Relaxed crystal structures

KPd5Ge3 (Cmcm), relaxed in r2SCAN:
{"group": "Cmcm", "cell": {"a": 3.928, "b": 13.19, "c": 12.925}, "sites": [["K", "4c", 0, 0.1645, 0.25], ["Ge", "4c", 0, 0.8968, 0.25], ["Ge", "8f", 0, 0.6199, 0.0392], ["Pd", "8f", 0, 0.8019, 0.066], ["Pd", "8f", 0, 0.4476, 0.1426], ["Pd", "4a", 0, 0, 0]]}

CsPd4Ge2Si (P4/mmm), relaxed in r2SCAN:
{"group": "P4/mmm", "cell": {"a": 3.938, "c": 11.028}, "sites": [["Cs", "1a", 0, 0, 0], ["Si", "1b", 0, 0, 0.5], ["Ge", "2h", 0.5, 0.5, 0.2239], ["Pd", "4i", 0, 0.5, 0.3662]]}

Cs2Pd9Ge2Si2 (P-62m), relaxed in r2SCAN:
{"group": "P-62m", "cell": {"a": 6.284, "c": 9.387}, "sites": [["Cs", "2c", "1/3", "2/3", 0], ["Si", "2d", "1/3", "2/3", 0.5], ["Pd", "3g", 0.2582, 0, 0.5], ["Pd", "6i", 0.5993, 0, 0.3186], ["Ge", "2e", 0, 0, 0.279]]}

CsPd3GeSi (P-6m2), relaxed in r2SCAN:
{"group": "P-6m2", "cell": {"a": 6.563, "c": 3.296}, "sites": [["Cs", "1a", 0, 0, 0], ["Ge", "1c", "1/3", "2/3", 0], ["Si", "1e", "2/3", "1/3", 0], ["Pd", "3k", 0.5125, 0.4875, 0.5]]}

KPd3GeSi (P-6m2), relaxed in r2SCAN:
{"group": "P-6m2", "cell": {"a": 6.083, "c": 3.51}, "sites": [["K", "1a", 0, 0, 0], ["Ge", "1c", "1/3", "2/3", 0], ["Si", "1e", "2/3", "1/3", 0], ["Pd", "3k", 0.5072, 0.4928, 0.5]]}

RbPd3GeSi (Ima2), relaxed in r2SCAN:
{"group": "Ima2", "cell": {"a": 6.948, "b": 6.081, "c": 10.744}, "sites": [["Rb", "4b", 0.25, 0.022, 0], ["Pd", "4a", 0, 0, 0.4903], ["Pd", "8c", 0.0433, 0.24, 0.2535], ["Ge", "4b", 0.25, 0.5461, 0.1717], ["Si", "4b", 0.25, 0.5521, 0.8262]]}

CsPd4AlGe2 (P4/mmm), relaxed in r2SCAN:
{"group": "P4/mmm", "cell": {"a": 4.018, "c": 10.835}, "sites": [["Cs", "1a", 0, 0, 0], ["Al", "1b", 0, 0, 0.5], ["Ge", "2h", 0.5, 0.5, 0.2255], ["Pd", "4i", 0, 0.5, 0.359]]}

Rb3Pd9Ge4Si2 (Imma), relaxed in r2SCAN:
{"group": "Imma", "cell": {"a": 10.71, "b": 6.987, "c": 18.346}, "sites": [["Rb", "4e", 0, 0.25, 0.0071], ["Rb", "4e", 0, 0.25, 0.3373], ["Rb", "4e", 0, 0.25, 0.6763], ["Pd", "4b", 0, 0, 0.5], ["Pd", "8h", 0, -0.0272, 0.1627], ["Pd", "16j", 0.2581, 0.0463, 0.0787], ["Pd", "8g", 0.25, 0.9662, 0.25], ["Ge", "8i", 0.1631, 0.25, 0.1768], ["Si", "8i", 0.1685, 0.25, 0.5184], ["Ge", "8i", 0.1837, 0.25, 0.8519]]}

Rb3Pd9Ge4Si2 (Imma), relaxed in r2SCAN:
{"group": "Imma", "cell": {"a": 32.36, "b": 6.992, "c": 6.067}, "sites": [["Rb", "4e", 0, 0.25, 0.0231], ["Rb", "8i", 0.3334, 0.25, 0.023], ["Pd", "4b", 0, 0, 0.5], ["Pd", "8f", 0.1724, 0, 0], ["Pd", "16j", 0.0843, 0.0435, 0.2489], ["Pd", "8g", 0.25, 0.0453, 0.25], ["Ge", "8i", 0.0576, 0.25, 0.5496], ["Si", "8i", 0.2735, 0.25, 0.5532], ["Ge", "8i", 0.3881, 0.25, 0.5483]]}

Rb3Pd9Ge4Si2 (Cmcm), relaxed in r2SCAN:
{"group": "Cmcm", "cell": {"a": 10.638, "b": 18.453, "c": 7.001}, "sites": [["Rb", "4c", 0, 0.0006, 0.25], ["Rb", "4c", 0, 0.3301, 0.25], ["Rb", "4c", 0, 0.6687, 0.25], ["Pd", "4b", 0, 0.5, 0], ["Pd", "8d", 0.25, 0.25, 0], ["Pd", "8f", 0, 0.1639, 0.9572], ["Pd", "16h", 0.2572, 0.0784, 0.0447], ["Si", "8g", 0.3321, 0.9827, 0.25], ["Ge", "8g", 0.1455, 0.1692, 0.25], ["Ge", "8g", 0.1896, 0.8454, 0.25]]}

Rb3Pd9Ge4Si2 (Cm), relaxed in r2SCAN:
{"group": "Cm", "cell": {"a": 21.155, "b": 7.015, "c": 10.717, "beta": 120.4}, "sites": [["Rb", "2a", 0, 0, 0], ["Rb", "2a", 0.149, 0, 0.6512], ["Rb", "2a", 0.3304, 0, 0.3354], ["Rb", "2a", 0.4838, 0, 0.9872], ["Rb", "2a", 0.6628, 0, 0.6646], ["Rb", "2a", 0.8159, 0, 0.3205], ["Pd", "4b", 0.0704, 0.2036, 0.3243], ["Pd", "4b", 0.0761, 0.2128, 0.8281], ["Pd", "4b", 0.1552, 0.2857, 0.1514], ["Pd", "4b", 0.2409, 0.2952, 0.9925], ["Pd", "4b", 0.2426, 0.2898, 0.4997], ["Pd", "4b", 0.3275, 0.2939, 0.8319], ["Pd", "4b", 0.4051, 0.2054, 0.662], ["Pd", "4b", 0.4057, 0.2082, 0.158], ["Pd", "4b", 0.4868, 0.2846, 0.4826], ["Ge", "2a", 0.17, 0, 0.3347], ["Ge", "2a", 0.1731, 0, 0.0127], ["Ge", "2a", 0.3085, 0, 0.9684], ["Ge", "2a", 0.3089, 0, 0.6593], ["Ge", "2a", 0.5039, 0, 0.3458], ["Ge", "2a", 0.5035, 0, 0.6668], ["Ge", "2a", 0.6411, 0, 0.3239], ["Ge", "2a", 0.973, 0, 0.6554], ["Si", "2a", 0.6417, 0, 0.9612], ["Si", "2a", 0.8414, 0, 0.6647], ["Si", "2a", 0.8418, 0, 0.0272], ["Si", "2a", 0.97, 0, 0.2893]]}
